Relaxed point defects in HgTlMgAgSe4 (I-4)

Each is one defect in a periodic cell, named by the atoms that it adds and removes. Nearby atoms may have rearranged, and its site needn't be the most stable one. Unless it was free, the lattice is the bulk crystal's, which may come from another functional.

One Tl vacancy (Ag8Hg8Mg8Se32Tl7, net moment 1 μB), relaxed in r2SCAN:
63
Lattice="-12.2517 0 0 0 -12.2517 0 18.3775 18.3775 12.1673" pbc="T T T"
Hg 0 0 0.017
Tl -3.002 -9.269 0.124
Tl -9.249 -2.983 0.124
Hg -6.126 -6.126 0.194
Se -7.692 -7.743 1.62
Se -1.415 -7.694 1.595
Se 1.415 -4.558 1.595
Se -4.56 -4.509 1.62
Se -1.548 -1.554 1.555
Se -7.666 -1.439 1.644
Se -4.586 1.439 1.644
Se 1.548 1.554 1.555
Ag -3.002 -6.144 3.027
Ag 3.002 -6.108 3.027
Mg -6.096 -2.964 3.009
Mg -6.156 2.963 3.009
Mg 0.021 -2.946 3.083
Mg -0.021 2.946 3.083
Ag 2.831 -0.11 3.201
Ag -2.831 0.11 3.201
Se 4.726 -4.626 4.425
Se -4.726 4.626 4.425
Se -1.392 -4.64 4.51
Se -4.62 -1.462 4.529
Se 4.62 1.462 4.529
Se 1.392 4.639 4.51
Se 1.17 -1.384 4.707
Se -1.17 1.383 4.707
Hg 2.966 -2.993 5.408
Hg -2.966 2.992 5.408
Hg -3.369 -3.446 5.638
Hg 3.369 3.446 5.638
Tl 6.126 6.126 6.212
Tl 6.126 0 6.328
Tl 0 6.126 6.347
Se 7.854 1.585 7.547
Se 4.397 10.666 7.547
Se 10.542 4.548 7.582
Se 1.71 7.704 7.582
Se 4.573 4.56 7.729
Se 7.679 7.692 7.729
Se 0.778 0.865 7.943
Se 11.474 11.386 7.943
Ag 6.233 2.919 9.108
Ag 12.08 3.062 9.093
Mg 9.213 6.098 9.129
Mg 3.039 6.153 9.129
Ag 12.424 9.189 9.093
Ag 6.019 9.332 9.108
Mg 2.92 12.045 9.138
Mg 9.332 12.458 9.138
Se 7.764 10.822 10.445
Se 4.487 13.681 10.445
Se 13.765 4.574 10.488
Se 10.738 7.677 10.488
Se 7.666 4.615 10.579
Se 4.585 7.636 10.579
Se 13.806 10.667 10.81
Se 10.698 13.836 10.81
Hg 12.252 6.126 12.115
Tl 9.163 9.195 12.085
Hg 6.126 12.251 12.059
Tl 15.341 15.308 12.085
